Relaxed point defects in Bi2Se2S (Pnma)

Each is one defect in a periodic cell, named by the atoms that it adds and removes. Nearby atoms may have rearranged, and its site needn't be the most stable one. Unless it was free, the lattice is the bulk crystal's, which may come from another functional.

One S vacancy (Bi24S11Se24), relaxed in HSE06+D3(BJ):
59
Lattice="0 0 11.1688 11.3244 0 0 0 12.0487 0" pbc="T T T"
Bi 7.466 7.028 0.283
Bi 7.486 3.073 0.414
Bi 7.486 10.984 0.414
S 1.465 3.024 0.579
S 1.416 7.028 0.593
S 1.465 11.032 0.579
Se 5.016 2.998 1.539
Se 4.99 7.028 1.454
Se 5.016 11.059 1.539
Bi 0.334 1.004 1.849
Bi 0.189 5.036 1.86
Bi 0.189 9.021 1.86
Se 8.175 1.004 2.211
Se 8.169 5.063 2.191
Se 8.169 8.994 2.191
Se 2.51 5.024 3.38
Se 2.51 9.033 3.38
Se 2.664 1.004 3.533
Bi 5.869 1.004 3.656
Bi 5.834 5.04 3.767
Bi 5.834 9.017 3.767
Se 10.703 3.001 4.051
Se 10.699 7.028 4.057
Se 10.703 11.056 4.051
S 7.064 3.033 4.958
S 7.098 7.028 4.992
S 7.064 11.024 4.958
Bi 1.811 3.074 5.242
Bi 1.875 7.028 5.215
Bi 1.811 10.983 5.242
Bi 9.452 1.004 5.966
Bi 9.455 5.01 5.984
Bi 9.455 9.046 5.984
S 4.224 5.002 6.149
S 4.224 9.055 6.149
Se 0.589 1.004 7.121
Se 0.594 5.034 7.146
Se 0.594 9.023 7.146
Bi 5.44 2.754 7.379
Bi 5.432 7.028 7.38
Bi 5.44 11.303 7.379
Se 8.75 2.995 7.802
Se 8.766 7.028 7.797
Se 8.75 11.062 7.802
Se 3.1 2.954 8.859
Se 3.094 7.028 8.936
Se 3.1 11.103 8.859
Bi 11.092 3.004 9.344
Bi 11.097 7.028 9.333
Bi 11.092 11.053 9.344
Se 6.288 1.004 9.625
Se 6.289 5.003 9.558
Se 6.289 9.054 9.558
S 9.881 5.013 10.578
S 9.881 9.044 10.578
Bi 3.786 1.004 10.732
S 9.922 1.004 10.692
Bi 3.846 5.013 10.703
Bi 3.846 9.044 10.703

One Se vacancy (Bi24S12Se23), relaxed in HSE06+D3(BJ):
59
Lattice="0 0 11.1688 11.3244 0 0 0 12.0487 0" pbc="T T T"
Bi 7.506 2.992 0.4
Bi 7.487 7.028 0.392
Bi 7.506 11.065 0.4
S 1.484 3.01 0.64
S 1.467 7.028 0.605
S 1.484 11.047 0.64
Se 5.033 3.038 1.529
Se 5.033 11.019 1.529
Se 5.034 7.028 1.562
Bi 0.244 5.011 1.854
Bi 0.244 9.046 1.854
Se 8.22 1.004 2.243
Se 8.223 5.014 2.205
Se 8.223 9.042 2.205
Bi 0.638 1.004 2.282
Se 2.541 4.96 3.393
Se 2.541 9.096 3.393
Bi 5.876 1.004 3.686
Bi 5.897 5.024 3.74
Bi 5.897 9.032 3.74
Se 10.607 2.967 3.999
Se 10.702 7.028 4.047
Se 10.607 11.09 3.999
S 7.086 2.978 5.003
S 7.118 7.028 5.005
S 7.086 11.079 5.003
Bi 1.722 2.909 5.128
Bi 1.722 11.148 5.128
Bi 1.831 7.028 5.223
Bi 9.52 5.019 6.003
Bi 9.52 9.038 6.003
S 4.165 1.004 6.115
Bi 9.416 1.004 6.088
S 4.231 5.016 6.16
S 4.231 9.041 6.16
Se 0.711 4.988 7.061
Se 0.711 9.069 7.061
Se 0.6 1.004 7.159
Bi 5.427 2.998 7.38
Bi 5.454 7.028 7.43
Bi 5.427 11.058 7.38
Se 8.852 7.028 7.773
Se 8.793 3.061 7.859
Se 8.793 10.996 7.859
Se 3.108 3.008 8.941
Se 3.122 7.028 8.95
Se 3.108 11.049 8.941
Bi 11.138 2.968 9.434
Bi 11.174 7.028 9.377
Bi 11.138 11.088 9.434
Se 6.3 1.004 9.615
Se 6.288 5.017 9.615
Se 6.288 9.039 9.615
S 9.924 1.004 10.641
S 9.929 5.032 10.588
S 9.929 9.025 10.588
Bi 3.834 1.004 10.735
Bi 3.821 5.005 10.765
Bi 3.821 9.052 10.765

Br in place of one Se atom (Bi24BrS12Se23, charge -1), relaxed in r2SCAN+rVV10:
60
Lattice="0 0 11.3778 11.6411 0 0 0 12.2486 0" pbc="T T T"
Bi 7.676 7.106 0.319
Bi 7.682 11.201 0.342
Bi 7.664 3.102 0.372
S 1.371 11.227 0.641
S 1.356 3.1 0.727
S 1.39 7.158 0.655
Se 5.183 3.09 1.53
Se 5.213 7.205 1.505
Se 5.216 11.231 1.549
Bi 0.079 1.025 1.983
Bi 0.029 5.131 1.992
Bi 0.131 9.217 1.988
Se 8.397 1.025 2.229
Se 8.39 5.138 2.233
Se 8.434 9.184 2.23
Se 2.557 1.026 3.361
Se 2.531 5.137 3.394
Se 2.596 9.202 3.394
Bi 5.957 1.001 3.632
Bi 6.039 9.172 3.7
Bi 5.877 5.24 3.836
Se 11.025 3.075 4.154
Se 11.062 7.191 4.204
Se 11.035 11.255 4.161
S 7.213 3.184 4.893
S 7.181 11.248 5.04
S 7.265 7.172 5.062
Bi 1.89 3.104 5.192
Bi 1.9 11.191 5.196
Bi 1.941 7.133 5.348
S 4.429 5.192 6.218
Bi 9.799 5.157 6.153
Bi 9.782 9.259 6.175
S 4.407 0.936 6.252
S 4.433 9.134 6.261
Bi 8.85 1.076 6.398
Br 0.603 1.054 7.245
Se 0.687 5.127 7.182
Se 0.655 9.24 7.2
Bi 6.219 2.56 7.332
Bi 5.68 7.07 7.475
Bi 5.627 11.17 7.472
Se 9.12 7.188 7.987
Se 9.17 3.255 8.114
Se 9.013 11.166 8.133
Se 3.205 3.095 9.081
Se 3.229 7.155 9.08
Se 3.213 11.24 9.094
Bi 0.099 3.113 9.646
Bi 11.599 7.2 9.574
Bi 11.567 11.26 9.602
Se 6.373 0.992 9.926
Se 6.407 5.111 9.866
Se 6.397 9.219 9.865
S 10.341 5.157 10.744
S 10.305 1.092 10.76
S 10.287 9.231 10.773
Bi 3.841 1.084 10.929
Bi 3.888 5.08 10.913
Bi 3.89 9.173 10.948

Br in place of one Se atom (Bi48BrS24Se47, charge +1), relaxed in r2SCAN+rVV10:
120
Lattice="-11.6411 0 11.3778 11.6411 0 11.3778 0 12.2486 11.3778" pbc="T T T"
Bi 0.13 1.027 1.871
Se -0.61 3.049 4.171
Bi 1.941 3.13 5.156
Bi -2.129 1.025 5.976
S 4.433 1.017 6.304
Br 0.556 1.023 7.163
Se 0.627 5.093 7.207
Se -2.57 3.025 7.945
Se 3.227 3.062 9.108
Bi -0.14 7.142 9.47
Bi -0.149 3.094 9.577
Se -5.214 1.021 9.866
Se 6.428 1.022 9.856
Se -5.209 5.111 9.86
S -1.391 9.178 10.745
S -1.383 1.02 10.776
S -1.387 5.092 10.758
Bi -7.709 1.022 10.977
Bi 3.935 1.022 10.965
Bi 3.928 5.106 10.961
Bi -3.943 3.065 11.8
Bi 7.694 3.06 11.786
Bi -3.953 7.156 11.8
S 1.369 3.073 12.018
S 1.366 7.154 12.001
S 1.365 11.223 11.993
Se -6.437 3.069 12.903
Se 5.203 3.073 12.904
Se 5.204 7.131 12.92
Bi 0.105 9.188 13.227
Bi 0.126 1.027 13.288
Bi 0.148 5.123 13.302
Se -3.236 1.021 13.661
Se 8.384 1.021 13.651
Se -3.231 5.108 13.656
Se 8.418 5.094 13.652
Se -3.224 9.194 13.654
Se -9.04 1.021 14.732
Se -9.058 5.137 14.747
Se 2.584 9.152 14.747
Se 2.578 1.02 14.789
Se 2.582 5.101 14.796
Bi -5.67 1.027 15.182
Bi 5.928 1.026 15.158
Bi -5.658 5.107 15.184
Bi 5.991 5.115 15.174
Bi -5.652 9.187 15.173
Bi 5.985 9.196 15.185
Se -0.612 11.245 15.547
Se -0.615 3.069 15.553
Se -0.61 7.152 15.553
S -4.435 7.149 16.449
S 7.207 7.15 16.45
S 7.214 3.014 16.453
S -4.437 3.065 16.453
Bi 1.938 11.16 16.534
S -4.428 11.281 16.454
Bi 1.883 3.054 16.656
Bi 1.877 7.129 16.674
Bi -9.766 7.164 16.674
Bi -1.892 1.022 17.49
Bi -1.898 5.113 17.485
Bi 9.771 5.092 17.49
Bi -1.873 9.203 17.489
S 4.423 1.02 17.694
S -7.205 5.098 17.679
S 4.454 5.092 17.678
S -7.185 9.196 17.678
S 4.436 9.186 17.68
Se 0.608 1.022 18.594
Se 0.608 5.112 18.587
Se 0.626 9.2 18.582
Bi -5.984 3.053 18.951
Bi 5.667 3.05 18.97
Bi -5.973 7.144 18.95
Bi 5.669 7.138 18.952
Bi -5.975 11.235 18.97
Bi 5.658 11.226 18.953
Se -2.586 3.07 19.347
Se 9.059 7.137 19.347
Se -2.583 7.159 19.347
Se 9.057 11.225 19.347
Se -2.569 11.271 19.322
Se 3.232 3.065 20.484
Se 3.23 7.146 20.477
Se -8.411 7.151 20.475
Se -8.409 11.231 20.485
Se 3.229 11.233 20.486
Bi -0.141 7.14 20.846
Bi -0.153 3.053 20.867
Bi -0.148 11.189 20.952
Se -5.217 5.107 21.237
Se -5.211 9.181 21.238
Se 6.428 9.187 21.237
S -1.388 1.02 22.132
S -1.391 5.113 22.12
S -1.388 9.198 22.134
Bi 3.933 5.101 22.336
Bi -7.709 9.19 22.338
Bi 3.931 9.187 22.337
Bi -3.951 7.137 23.175
Bi -3.943 11.23 23.177
Bi 7.696 11.233 23.164
S 1.362 3.073 23.37
S 1.363 7.144 23.375
S 1.371 11.225 23.396
Se 5.202 7.162 24.301
Se -6.437 11.225 24.281
Se 5.204 11.221 24.282
Bi 0.104 5.115 24.603
Bi 0.146 9.183 24.677
Se -3.23 9.181 25.033
Se 2.58 9.188 26.177
Se -0.612 7.141 26.931
Se -0.614 11.225 26.932
S -4.436 11.235 27.832
Bi 1.885 11.238 28.036
Bi -1.895 9.18 28.862
Se 0.61 9.182 29.966
Bi -0.152 11.23 32.247

Br in place of one Se atom (Bi24BrS12Se23, charge +1), relaxed in HSE06:
60
Lattice="0 0 11.3778 11.6411 0 0 0 12.2486 0" pbc="T T T"
Bi 7.667 3.061 0.417
Bi 7.648 7.144 0.428
Bi 7.664 11.227 0.417
S 1.348 3.051 0.639
S 1.35 7.131 0.632
S 1.352 11.197 0.637
Se 5.215 3.084 1.533
Se 5.213 11.217 1.534
Se 5.219 7.146 1.592
Bi 0.134 1.01 1.89
Bi 0.142 5.111 1.883
Bi 0.133 9.16 1.875
Se 8.385 1.018 2.254
Se 8.434 5.096 2.25
Se 8.431 9.185 2.251
Se 2.557 1.019 3.373
Se 2.552 5.122 3.393
Se 2.54 9.163 3.393
Bi 6.001 1.038 3.795
Bi 6.085 5.124 3.798
Bi 6.08 9.203 3.805
Se 11.035 3.05 4.178
Se 11.03 7.143 4.177
Se 11.031 11.243 4.182
S 7.236 3.014 5.092
Bi 1.911 3.115 5.145
S 7.213 7.172 5.087
S 7.235 11.321 5.087
Bi 1.906 11.162 5.15
Bi 1.827 7.141 5.301
Bi 9.557 1.04 5.998
Bi 9.808 5.11 6.128
Bi 9.807 9.208 6.126
S 4.431 0.99 6.313
S 4.471 5.055 6.293
S 4.47 9.178 6.291
Br 0.569 1.029 7.156
Se 0.636 5.11 7.208
Se 0.638 9.194 7.203
Bi 5.613 3.03 7.581
Bi 5.605 7.124 7.575
Bi 5.617 11.218 7.582
Se 9.125 3.033 7.928
Se 9.125 11.275 7.926
Se 9.108 7.152 7.956
Se 3.244 3.055 9.138
Se 3.234 7.145 9.125
Se 3.25 11.231 9.139
Bi 11.493 7.163 9.439
Bi 11.476 3.106 9.58
Bi 11.476 11.223 9.578
Se 6.435 1.013 9.872
Se 6.431 5.109 9.86
Se 6.431 9.165 9.866
S 10.268 5.119 10.734
S 10.259 9.229 10.724
S 10.26 1.051 10.767
Bi 3.98 1.016 10.984
Bi 3.969 5.086 10.952
Bi 3.967 9.192 10.958

Br in place of one Se atom (Bi24BrS12Se23, charge -1), relaxed in HSE06:
60
Lattice="0 0 11.3778 11.6411 0 0 0 12.2486 0" pbc="T T T"
Bi 7.635 7.086 0.322
Bi 7.649 11.191 0.346
Bi 7.632 3.1 0.373
S 1.356 11.23 0.649
S 1.335 3.094 0.737
S 1.372 7.157 0.672
Se 5.185 3.081 1.517
Se 5.214 7.205 1.508
Se 5.222 11.231 1.544
Bi 0.114 1.018 1.987
Bi 0.056 5.129 1.991
Bi 0.167 9.215 1.987
Se 8.388 1.026 2.2
Se 8.364 5.123 2.212
Se 8.422 9.178 2.202
Se 2.545 1.033 3.385
Se 2.509 5.137 3.409
Se 2.586 9.199 3.417
Bi 6.001 0.993 3.617
Bi 6.087 9.184 3.692
Bi 5.909 5.244 3.848
Se 11.014 3.085 4.15
Se 11.065 7.192 4.211
Se 11.029 11.245 4.154
S 7.198 3.175 4.891
S 7.177 11.259 5.03
S 7.259 7.18 5.054
Bi 1.841 3.114 5.188
Bi 1.856 11.191 5.192
Bi 1.906 7.124 5.343
S 4.435 0.918 6.249
S 4.426 5.224 6.199
Bi 9.842 5.155 6.161
Bi 9.823 9.262 6.176
S 4.436 9.14 6.265
Bi 8.85 1.089 6.421
Br 0.602 1.057 7.249
Se 0.697 5.133 7.19
Se 0.664 9.243 7.201
Bi 6.221 2.536 7.313
Bi 5.631 7.087 7.464
Bi 5.593 11.163 7.485
Se 9.163 7.191 7.968
Se 9.19 3.257 8.109
Se 9.025 11.175 8.123
Se 3.214 3.091 9.112
Se 3.245 7.149 9.099
Se 3.229 11.236 9.117
Bi 11.573 7.209 9.581
Bi 11.534 11.271 9.605
Bi 0.071 3.116 9.66
Se 6.371 0.984 9.911
Se 6.402 5.109 9.872
Se 6.4 9.207 9.88
S 10.35 5.165 10.734
S 10.321 1.098 10.76
S 10.289 9.243 10.761
Bi 3.869 1.092 10.918
Bi 3.915 5.067 10.91
Bi 3.924 9.171 10.942

Cl in place of one S atom (Bi24ClS11Se24, charge -1), relaxed in r2SCAN+rVV10:
60
Lattice="0 0 11.3778 11.6411 0 0 0 12.2486 0" pbc="T T T"
Bi 7.642 3.066 0.274
Bi 7.673 11.223 0.326
Bi 7.689 7.113 0.463
S 1.381 3.043 0.681
S 1.329 7.083 0.724
S 1.364 11.193 0.74
Se 5.193 3.049 1.509
Se 5.168 7.083 1.545
Se 5.204 11.286 1.542
Bi 0.159 1.031 1.993
Bi 0.031 5.037 1.969
Bi 11.638 9.153 1.963
Se 8.402 1.031 2.227
Se 8.368 9.173 2.246
Se 8.369 5.041 2.272
Se 2.511 5.12 3.432
Se 2.451 9.174 3.394
Se 2.583 1.021 3.471
Bi 6.04 1.066 3.625
Bi 5.844 9.198 3.678
Bi 5.895 5.038 3.827
Se 11.065 3.041 4.235
Se 11.007 7.131 4.222
Se 11.01 11.224 4.217
S 7.234 7.186 4.91
S 7.222 11.202 4.927
S 7.218 3.072 5.106
Bi 1.979 3.127 5.35
Bi 1.904 7.166 5.33
Bi 1.877 11.191 5.315
Bi 9.758 5.079 6.141
S 4.3 9.126 6.131
Bi 9.756 1.031 6.17
S 4.401 4.982 6.233
Bi 9.726 9.164 6.183
Cl 4.403 1.05 6.346
Se 0.621 5.097 7.229
Se 0.599 9.18 7.247
Se 0.615 1.005 7.253
Bi 6.168 7.581 7.313
Bi 6.255 10.658 7.384
Bi 5.682 3.174 7.545
Se 9.08 3.057 8.027
Se 9.103 7.093 8.011
Se 9.113 11.238 8.025
Se 3.189 3.057 9.055
Se 3.179 7.186 9.091
Se 3.152 11.173 9.085
Bi 11.525 3.069 9.589
Bi 0.061 7.15 9.632
Bi 0.11 11.25 9.641
Se 6.418 0.988 9.844
Se 6.392 5.066 9.814
Se 6.316 9.161 10.059
S 10.332 9.202 10.743
S 10.3 1.034 10.804
S 10.274 5.126 10.786
Bi 3.909 0.985 10.873
Bi 3.88 5.126 10.881
Bi 3.752 9.172 10.975

Cl in place of one S atom (Bi24ClS11Se24, charge +1), relaxed in HSE06:
60
Lattice="0 0 11.3778 11.6411 0 0 0 12.2486 0" pbc="T T T"
Bi 7.684 3.076 0.372
Bi 7.683 11.21 0.376
Bi 7.731 7.142 0.505
S 1.398 3.05 0.606
S 1.383 7.117 0.621
S 1.399 11.184 0.608
Se 5.227 3.071 1.489
Se 5.217 7.142 1.473
Se 5.229 11.228 1.495
Bi 0.252 1.004 1.884
Bi 0.181 5.085 1.873
Bi 0.181 9.171 1.871
Se 8.412 1.019 2.214
Se 8.393 5.09 2.264
Se 8.392 9.187 2.267
Se 2.579 1.017 3.445
Se 2.545 5.101 3.436
Se 2.545 9.18 3.437
Bi 6.092 1.042 3.657
Bi 6 5.101 3.827
Bi 5.996 9.23 3.828
Se 11.001 11.233 4.15
Se 11.001 3.049 4.151
Se 11.012 7.14 4.165
S 7.154 3.072 5.073
S 7.182 7.169 5.055
S 7.134 11.268 5.076
Bi 1.805 3.069 5.252
Bi 1.826 7.137 5.263
Bi 1.805 11.205 5.252
Bi 9.762 1.029 6.121
Bi 9.784 5.121 6.111
Bi 9.782 9.181 6.109
S 4.461 5.09 6.321
S 4.466 9.144 6.327
Cl 4.419 0.992 6.401
Se 0.58 1.025 7.214
Se 0.601 5.103 7.207
Se 0.601 9.194 7.205
Bi 5.636 7.121 7.537
Bi 5.683 3.19 7.721
Bi 5.68 11.056 7.733
Se 9.091 7.148 7.947
Se 9.067 11.221 7.948
Se 9.067 3.075 7.95
Se 3.257 3.06 9.109
Se 3.248 7.145 9.11
Se 3.259 11.223 9.119
Bi 11.441 3.073 9.494
Bi 11.463 7.16 9.49
Bi 11.442 11.246 9.494
Se 6.438 1.011 9.846
Se 6.417 5.068 9.813
Se 6.416 9.197 9.824
S 10.262 1.046 10.764
S 10.263 5.135 10.755
S 10.262 9.208 10.755
Bi 3.975 1.02 10.963
Bi 3.941 5.118 10.953
Bi 3.943 9.16 10.966

Cl in place of one S atom (Bi24ClS11Se24, charge -1), relaxed in HSE06:
60
Lattice="0 0 11.3778 11.6411 0 0 0 12.2486 0" pbc="T T T"
Bi 7.599 3.067 0.291
Bi 7.616 11.221 0.335
Bi 7.641 7.104 0.473
S 1.372 3.046 0.679
S 1.302 7.094 0.725
S 1.328 11.192 0.739
Se 5.198 3.049 1.526
Se 5.167 7.08 1.549
Se 5.201 11.284 1.555
Bi 0.188 1.04 1.993
Bi 0.079 5.037 1.964
Bi 0.034 9.156 1.975
Se 8.398 1.022 2.208
Se 8.351 9.164 2.224
Se 8.363 5.054 2.257
Se 2.501 5.121 3.44
Se 2.45 9.178 3.411
Se 2.557 1.012 3.473
Bi 6.086 1.074 3.63
Bi 5.907 9.195 3.672
Bi 5.949 5.029 3.827
Se 11.061 3.045 4.232
Se 11.009 7.133 4.223
Se 11.001 11.223 4.216
S 7.239 7.194 4.925
S 7.229 11.183 4.93
S 7.225 3.069 5.1
Bi 1.923 3.124 5.321
Bi 1.858 7.168 5.312
Bi 1.829 11.202 5.299
S 4.31 9.122 6.134
Bi 9.799 1.033 6.179
S 4.416 4.979 6.213
Bi 9.807 5.084 6.157
Bi 9.748 9.166 6.204
Cl 4.411 1.079 6.335
Se 0.629 1.001 7.243
Se 0.645 5.1 7.213
Se 0.605 9.181 7.238
Bi 6.121 7.58 7.285
Bi 6.244 10.626 7.36
Bi 5.63 3.193 7.542
Se 9.107 3.062 8.006
Se 9.132 7.098 7.992
Se 9.129 11.239 8
Se 3.22 3.057 9.092
Se 3.196 7.184 9.13
Se 3.155 11.171 9.129
Bi 11.492 3.066 9.574
Bi 0.008 7.15 9.635
Bi 0.057 11.247 9.644
Se 6.395 5.064 9.83
Se 6.422 0.984 9.863
Se 6.3 9.164 10.062
S 10.337 9.197 10.749
S 10.311 1.038 10.792
S 10.287 5.116 10.781
Bi 3.936 0.966 10.876
Bi 3.91 5.141 10.888
Bi 3.757 9.172 10.971

W in place of one Bi atom (Bi23S12Se24W, charge +3), loosely relaxed in r2SCAN+rVV10:
60
Lattice="0 0 11.3778 11.6411 0 0 0 12.2486 0" pbc="T T T"
Bi 7.798 3.124 0.318
Bi 7.799 11.217 0.323
Bi 7.805 7.174 0.43
S 1.385 7.098 0.667
S 0.995 2.758 0.844
S 0.817 11.448 0.841
Se 5.297 7.175 1.549
Se 5.363 3.046 1.564
Se 5.363 11.297 1.569
W 11.47 1.015 1.762
Bi 0.023 5.13 1.954
Bi 0.005 9.057 2.013
Se 8.911 1.031 2.186
Se 8.473 5.112 2.263
Se 8.472 9.212 2.266
Se 2.273 0.974 3.106
Se 2.568 5.073 3.32
Se 2.543 9.175 3.33
Bi 6.04 5.108 3.819
Bi 6.028 9.241 3.82
Se 11.029 2.776 3.874
Se 11.006 11.447 3.901
Bi 5.899 1.051 4.062
Se 11.019 7.103 4.172
Bi 1.863 2.976 5.057
S 7.242 7.195 5.063
Bi 1.826 11.254 5.084
S 7.22 11.307 5.146
S 7.223 3.068 5.152
Bi 1.93 7.103 5.214
Bi 9.726 1.014 6.089
S 4.29 1.014 6.238
Bi 9.747 5.104 6.227
Bi 9.718 9.133 6.201
S 4.429 5.13 6.293
S 4.409 9.144 6.284
Se 0.663 5.012 7.118
Se 0.623 9.228 7.122
Se 0.593 1.017 7.187
Bi 5.693 7.152 7.504
Bi 5.535 3.107 7.642
Bi 5.495 11.189 7.639
Se 9.082 3.031 8.021
Se 9.124 7.126 8.01
Se 9.068 11.243 8.003
Se 3.18 3.075 9.236
Se 3.312 7.17 9.178
Se 3.157 11.262 9.239
Bi 11.52 11.243 9.336
Bi 11.538 3.078 9.404
Bi 0.04 7.167 9.585
Se 6.489 5.077 9.84
Se 6.474 9.241 9.848
Se 6.438 1.03 9.864
S 10.34 5.153 10.733
S 10.355 9.153 10.731
S 10.373 1.033 10.834
Bi 4.032 5.144 11.048
Bi 4.021 1.045 11.114
Bi 4.022 9.178 11.052

W in place of one Bi atom (Bi23S12Se24W, charge +1, atomic moments summing to 1.8 μB), loosely relaxed in r2SCAN+rVV10:
60
Lattice="0 0 11.3778 11.6411 0 0 0 12.2486 0" pbc="T T T"
Bi 7.772 3.049 0.358
Bi 7.77 7.148 0.413
Bi 7.751 11.24 0.368
S 1.413 7.132 0.603
S 1.094 2.787 0.795
S 1.026 11.471 0.786
Se 5.263 7.152 1.525
Se 5.308 3.024 1.563
Se 5.29 11.271 1.577
W 11.471 1.023 1.903
Bi 0.094 5.086 1.886
Bi 0.072 9.183 1.896
Se 8.724 1.018 2.226
Se 8.452 5.092 2.25
Se 8.445 9.187 2.256
Se 2.26 1.018 3.118
Se 2.57 5.105 3.334
Se 2.548 9.185 3.334
Bi 6.019 5.1 3.81
Bi 6.01 9.215 3.819
Se 10.996 2.881 3.908
Se 10.985 11.42 3.898
Bi 6.057 1.034 3.956
Se 10.988 7.134 4.181
Bi 1.836 3.003 5.073
S 7.231 7.167 5.052
S 7.241 11.235 5.146
Bi 1.822 11.281 5.07
S 7.242 3.101 5.152
Bi 1.863 7.14 5.234
S 4.372 0.995 6.174
Bi 9.754 1.034 6.185
Bi 9.78 5.113 6.176
Bi 9.764 9.172 6.189
S 4.432 5.09 6.3
S 4.422 9.143 6.298
Se 0.67 5.037 7.13
Se 0.654 9.245 7.129
Se 0.628 1.023 7.195
Bi 5.69 7.128 7.524
Bi 5.58 3.061 7.604
Bi 5.56 11.2 7.604
Se 9.094 3.041 8.049
Se 9.121 7.144 7.971
Se 9.08 11.261 8.045
Se 3.295 7.142 9.138
Se 3.176 3.05 9.193
Se 3.16 11.246 9.194
Bi 11.578 3.066 9.535
Bi 0.018 7.171 9.538
Bi 11.555 11.26 9.527
Se 6.462 5.061 9.827
Se 6.446 9.215 9.837
Se 6.376 1.005 9.884
S 10.323 5.172 10.715
S 10.303 9.149 10.703
S 10.372 1.04 10.993
Bi 4.006 5.111 11.021
Bi 3.983 9.161 11.012
Bi 3.904 1.021 11.103

W in place of one Bi atom (Bi23S12Se24W, charge +2, atomic moments summing to 0.9 μB), loosely relaxed in r2SCAN+rVV10:
60
Lattice="0 0 11.3778 11.6411 0 0 0 12.2486 0" pbc="T T T"
Bi 7.792 3.104 0.331
Bi 7.793 11.255 0.349
Bi 7.805 7.184 0.445
S 1.404 7.102 0.626
S 1.001 2.743 0.814
S 0.946 11.469 0.823
Se 5.349 3.053 1.559
Se 5.294 7.178 1.556
Se 5.339 11.302 1.568
W 11.437 0.991 1.798
Bi 0.05 5.087 1.891
Bi 0.033 9.127 1.917
Se 8.868 1.031 2.203
Se 8.473 5.104 2.27
Se 8.468 9.228 2.276
Se 2.316 0.99 3.139
Se 2.571 5.076 3.322
Se 2.551 9.167 3.33
Bi 6.028 5.111 3.812
Bi 6.012 9.25 3.818
Se 11.032 2.795 3.882
Se 11.021 11.437 3.882
Bi 5.763 1.056 4.065
Se 11.009 7.112 4.188
Bi 1.856 2.982 5.066
S 7.169 3.033 5.13
S 7.234 7.202 5.058
Bi 1.836 11.248 5.08
S 7.175 11.352 5.119
Bi 1.904 7.108 5.21
Bi 9.71 1.008 6.08
Bi 9.763 5.115 6.184
Bi 9.748 9.111 6.162
S 4.263 1.007 6.317
S 4.433 5.131 6.302
S 4.42 9.165 6.296
Se 0.652 5.012 7.138
Se 0.634 9.224 7.133
Se 0.579 1.004 7.186
Bi 5.69 7.158 7.519
Bi 5.541 11.198 7.647
Bi 5.553 3.109 7.652
Se 9.07 3.02 7.999
Se 9.121 7.123 7.982
Se 9.066 11.231 7.989
Se 3.173 3.089 9.236
Se 3.313 7.174 9.168
Se 3.17 11.254 9.229
Bi 11.531 3.047 9.412
Bi 11.511 11.249 9.373
Bi 0.029 7.159 9.554
Se 6.486 5.089 9.842
Se 6.408 1.038 9.881
Se 6.472 9.231 9.861
S 10.33 5.143 10.712
S 10.321 9.137 10.714
S 10.339 0.996 10.873
Bi 4.027 5.149 11.05
Bi 4.013 9.186 11.048
Bi 3.959 1.042 11.11

W in place of one Bi atom (Bi23S12Se24W, charge +4, atomic moments summing to 0.6 μB), loosely relaxed in r2SCAN+rVV10:
60
Lattice="0 0 11.3778 11.6411 0 0 0 12.2486 0" pbc="T T T"
Bi 7.788 3.121 0.311
Bi 7.772 11.216 0.304
Bi 7.781 7.174 0.433
S 1.375 7.102 0.7
S 1.028 2.714 0.901
S 0.942 11.501 0.891
Se 5.362 3.054 1.559
Se 5.289 7.182 1.567
Se 5.358 11.304 1.569
W 11.436 1.013 1.794
Bi 11.635 5.135 1.968
Bi 11.614 9.085 1.993
Se 8.922 1.028 2.199
Se 8.472 9.221 2.247
Se 8.465 5.109 2.252
Se 2.305 0.983 3.135
Se 2.573 5.057 3.315
Se 2.555 9.191 3.314
Bi 6.04 5.11 3.822
Bi 6.033 9.247 3.821
Se 11.029 2.782 3.895
Se 11.005 11.436 3.913
Bi 5.86 1.058 4.065
Se 11.036 7.108 4.148
Bi 1.844 3.022 5.098
S 7.215 3.059 5.148
S 7.237 7.199 5.077
Bi 1.818 11.221 5.097
S 7.211 11.329 5.14
Bi 1.955 7.114 5.176
Bi 9.704 0.998 6.075
Bi 9.72 5.11 6.2
Bi 9.705 9.128 6.196
S 4.273 1.014 6.251
S 4.416 5.14 6.284
S 4.411 9.152 6.27
Se 0.659 5.004 7.093
Se 0.634 9.232 7.098
Se 0.591 1.007 7.171
Bi 5.668 7.156 7.51
Bi 5.516 3.113 7.646
Bi 5.501 11.197 7.641
Se 9.091 3.022 8.004
Se 9.152 7.112 8.009
Se 9.08 11.224 8.005
Se 3.17 3.088 9.238
Se 3.298 7.18 9.189
Se 3.161 11.256 9.232
Bi 11.553 11.223 9.314
Bi 11.543 3.045 9.351
Bi 0.057 7.14 9.623
Se 6.429 1.037 9.841
Se 6.488 5.073 9.841
Se 6.47 9.25 9.856
S 10.36 5.109 10.731
S 10.376 9.163 10.721
S 10.4 1.012 10.847
Bi 4.036 5.152 11.048
Bi 4.019 1.044 11.096
Bi 4.016 9.187 11.057
